Relaxed point defects in SrBiSbO6 (P312)

Each is one defect in a periodic cell, named by the atoms that it adds and removes. Nearby atoms may have rearranged, and its site needn't be the most stable one. Unless it was free, the lattice is the bulk crystal's, which may come from another functional.

O in place of one Bi atom (Bi7O49Sb8Sr8, charge -5), loosely relaxed in r2SCAN:
72
Lattice="0 0 -10.747 -5.4343 -9.4125 0 -10.8686 0 0" pbc="T T T"
Sr -16.117 -9.292 -10.714
Sr -10.973 -9.305 -10.681
Sr -7.982 -4.771 -10.654
Sr -3.023 -4.886 -10.6
O -5.826 -4.33 -9.739
O -3.624 -2.726 -9.466
O -8.697 -9.146 -9.278
O -12.324 -7.562 -9.169
O -6.466 -7.611 -9.228
O -4.165 -6.968 -9.196
O -9.297 -6.489 -9.235
O -6.289 -1.7 -9.183
O -11.706 -4.567 -9.118
O -9.162 -3.087 -9.13
O -11.628 -1.657 -9.138
O -8.821 -0.073 -9.049
O -5.452 -6.668 -8.619
Sb -5.25 -3.276 -8.279
Bi -2.658 -1.437 -8.155
Sb -8.174 -7.67 -7.999
Bi -11.058 -6.297 -8.03
Sb -10.821 -3.121 -8.034
Bi -7.983 -1.662 -7.982
Sb -13.809 -7.963 -7.766
O -4.252 -4.506 -7.261
O -4.436 -1.738 -7.101
O -9.971 -7.797 -7.02
O -6.89 -3.168 -7.028
O -12.691 -9.409 -6.88
O -7.538 -9.237 -6.9
O -7.519 -6.303 -6.931
O -10.312 -4.674 -6.876
O -12.415 -2.771 -6.881
O -12.789 -6.493 -6.818
O -9.746 -1.957 -6.802
O -15.205 -8.123 -6.557
Sr -8.187 -4.662 -5.424
Sr -2.812 -4.465 -5.403
Sr -5.204 -0.17 -5.323
Sr -0.186 -0.214 -5.303
O -6.124 -4.576 -3.955
O -6.411 -7.638 -3.889
O -3.986 -2.769 -3.889
O -6.637 -1.788 -3.943
O -8.668 -9.309 -3.78
O -9.056 -6.54 -3.846
O -14.39 -6.419 -3.807
O -11.558 -4.792 -3.81
O -9.369 -3.02 -3.8
O -14.445 -9.309 -3.732
O -11.901 -7.879 -3.746
O -11.911 -2.006 -3.704
Bi -5.38 -6.172 -2.805
Sb -5.56 -3.03 -2.769
Sb -13.582 -7.854 -2.675
Sb -8.021 -7.836 -2.69
Bi -10.801 -6.378 -2.673
Bi -8.314 -1.6 -2.672
Sb -10.965 -3.291 -2.585
Bi -2.767 -1.592 -2.314
O -7.158 -6.334 -1.676
O -4.709 -4.516 -1.705
O -7.261 -3.131 -1.696
O -10.028 -4.753 -1.577
O -4.997 -1.612 -1.579
O -13.08 -9.376 -1.462
O -7.174 -9.086 -1.477
O -9.686 -7.747 -1.529
O -15.182 -7.514 -1.528
O -12.552 -6.63 -1.476
O -10.027 -1.868 -1.469
O -12.473 -3.429 -1.382
